Relaxed surfaces of Co4O8Cs (P63/mmc)

Miller indices refer to the conventional cell with roughly a = 5.6 Å, c = 14.2 Å. A slab's termination, or an adsorbate's site, needn't be the most stable one. Unless it was free, the lattice is the bulk crystal's, which may come from another functional.

A (0001) slab (16 Co, 4 Cs and 32 O atoms, net moment 4 μB), relaxed in r2SCAN:
52
Lattice="5.589 0 0 0 9.6805 0 0 0 30.6272" pbc="T T F"
Cs 0 6.446 8.499
O 1.392 0.804 10.795
O 4.197 0.804 10.795
O 0 3.234 10.827
O 2.795 3.243 10.806
O 1.401 5.645 10.822
O 4.188 5.645 10.822
O 0 8.063 10.812
O 2.795 8.055 10.81
Co 0 0.008 11.738
Co 2.795 0.004 11.726
Co 1.402 2.419 11.727
Co 4.187 2.419 11.727
Co 0 4.834 11.776
Co 2.795 4.832 11.768
Co 1.403 7.263 11.775
Co 4.186 7.263 11.775
O 0 1.611 12.676
O 2.795 1.611 12.673
O 1.403 4.024 12.702
O 4.186 4.024 12.702
O 2.795 6.45 12.716
O 0 6.46 12.685
O 1.399 8.887 12.69
O 4.19 8.887 12.69
Cs 0 3.224 15.309
Cs 2.795 8.064 15.319
O 0 1.609 17.911
O 2.795 1.62 17.942
O 1.395 4.046 17.937
O 4.194 4.046 17.937
O 1.391 8.864 17.925
O 4.198 8.864 17.925
O 0 6.451 17.954
O 2.795 6.451 17.951
Co 1.391 2.423 18.852
Co 4.198 2.423 18.852
Co 0 4.844 18.902
Co 2.795 4.848 18.89
Co 1.392 7.259 18.9
Co 4.197 7.259 18.9
Co 0 9.673 18.859
Co 2.795 9.674 18.851
O 1.394 0.804 19.805
O 4.195 0.804 19.805
O 0 3.215 19.817
O 2.795 3.223 19.815
O 1.402 5.644 19.832
O 4.187 5.644 19.832
O 0 8.084 19.822
O 2.795 8.075 19.8
Cs 2.795 1.606 22.129

A (0001) slab (8 Co, 2 Cs and 16 O atoms, net moment 2 μB), relaxed in r2SCAN with the first 9 atoms held:
26
Lattice="5.589 0 0 -2.7945 4.8403 0 0 0 28.0097" pbc="T T F"
Co 0 0 11.752
Co 2.795 0 11.752
Co -1.397 2.42 11.752
Co 1.397 2.42 11.752
O 0 1.609 12.696
O 2.795 1.613 12.682
O -1.401 4.036 12.696
O 1.401 4.036 12.696
Cs 0 3.227 15.314
Cs 2.795 1.613 8.599
O 1.389 0.802 10.785
O 4.2 0.802 10.785
O 0 3.227 10.78
O 2.795 3.236 10.785
O 0 1.615 17.915
O 2.795 1.613 17.916
O -1.396 4.033 17.915
O 1.396 4.033 17.915
Co 0 0 18.87
Co 2.795 0.007 18.872
Co 1.403 2.417 18.872
Co 4.186 2.417 18.872
O 0 3.227 19.75
O 1.401 0.809 19.784
O 4.188 0.809 19.784
O 2.795 3.223 19.784
